Relaxed crystal structures

MgCrO4 (Cmcm), relaxed in r2SCAN+rVV10:
{"group": "Cmcm", "cell": {"a": 5.478, "b": 8.253, "c": 6.288}, "sites": [["Mg", "4a", 0, 0, 0], ["Cr", "4c", 0, 0.3605, 0.25], ["O", "8f", 0, 0.2482, 0.0414], ["O", "8g", 0.2479, 0.9757, 0.25]]}

CaCrO4 (I41/amd), relaxed in r2SCAN+rVV10:
{"group": "I4_1/amd", "origin": 2, "cell": {"a": 7.189, "c": 6.238}, "sites": [["Ca", "4a", 0, 0.75, 0.125], ["Cr", "4b", 0, 0.25, 0.375], ["O", "16h", 0, 0.4307, 0.215]]}

HgCrO4 (Cmcm), relaxed in r2SCAN+rVV10:
{"group": "Cmcm", "cell": {"a": 5.747, "b": 8.605, "c": 7.064}, "sites": [["Hg", "4a", 0, 0, 0], ["Cr", "4c", 0, 0.3697, 0.25], ["O", "8f", 0, 0.264, 0.0611], ["O", "8g", 0.2605, 0.9812, 0.25]]}

NaAgCrO4 (Pnma), relaxed in r2SCAN+rVV10:
{"group": "Pnma", "cell": {"a": 9.861, "b": 6.871, "c": 5.434}, "sites": [["Na", "4a", 0, 0, 0], ["Ag", "4c", 0.3578, 0.25, 0.0079], ["Cr", "4c", 0.1805, 0.25, 0.4883], ["O", "4c", 0.1428, 0.25, 0.784], ["O", "4c", 0.3471, 0.25, 0.4399], ["O", "8d", 0.1156, 0.0556, 0.3582]]}

KAgCrO4 (Cmcm), relaxed in r2SCAN+rVV10:
{"group": "Cmcm", "cell": {"a": 5.789, "b": 9.509, "c": 7.573}, "sites": [["K", "4c", 0, 0.3202, 0.25], ["Ag", "4a", 0, 0, 0], ["Cr", "4c", 0, 0.6678, 0.25], ["O", "8f", 0, 0.229, 0.5761], ["O", "8g", 0.2333, 0.5671, 0.25]]}

CdCrO4 (Cmcm), relaxed in r2SCAN+rVV10:
{"group": "Cmcm", "cell": {"a": 5.683, "b": 8.566, "c": 6.896}, "sites": [["Cd", "4a", 0, 0, 0], ["Cr", "4c", 0, 0.3655, 0.25], ["O", "8f", 0, 0.2591, 0.057], ["O", "8g", 0.2581, 0.977, 0.25]]}

LiAgCrO4 (R-3), no spin, relaxed in r2SCAN+rVV10:
{"group": "R-3", "cell": {"a": 14.327, "c": 9.963}, "sites": [["Li", "18f", 0.014, 0.2064, 0.0878], ["Ag", "18f", 0.0464, 0.2152, 0.4344], ["Cr", "18f", 0.2141, 0.1942, 0.2231], ["O", "18f", 0.1097, 0.2143, 0.2287], ["O", "18f", 0.3256, 0.3116, 0.2255], ["O", "18f", 0.2104, 0.1218, 0.3539], ["O", "18f", 0.2081, 0.1297, 0.0848]]}

LiAgCrO4 (R3), relaxed in r2SCAN+rVV10:
{"group": "R3", "cell": {"a": 14.607, "c": 9.587}, "sites": [["Li", "9b", 0.0055, 0.1945, 0.0846], ["Ag", "9b", 0.0119, 0.2161, 0.4376], ["Ag", "9b", -0.0441, -0.2438, -0.0998], ["Li", "9b", -0.0309, -0.2138, -0.4108], ["Cr", "9b", 0.1972, 0.1963, 0.258], ["Cr", "9b", -0.2221, -0.1862, -0.2416], ["O", "9b", 0.089, 0.2032, 0.2393], ["O", "9b", -0.1185, -0.2014, -0.2707], ["O", "9b", 0.2972, 0.3184, 0.2702], ["O", "9b", -0.3302, -0.303, -0.2393], ["O", "9b", 0.1898, 0.1317, 0.4027], ["O", "9b", -0.2323, -0.1159, -0.3701], ["O", "9b", 0.211, 0.1348, 0.1233], ["O", "9b", -0.2072, -0.1266, -0.0916]]}

MgCr2O7 (R-3), relaxed in r2SCAN+rVV10:
{"group": "R-3", "cell": {"a": 5.129, "c": 20.772}, "sites": [["Mg", "3a", 0, 0, 0], ["Cr", "6c", 0, 0, 0.4165], ["O", "3b", 0, 0, 0.5], ["O", "18f", 0.2919, 0.352, 0.0577]]}
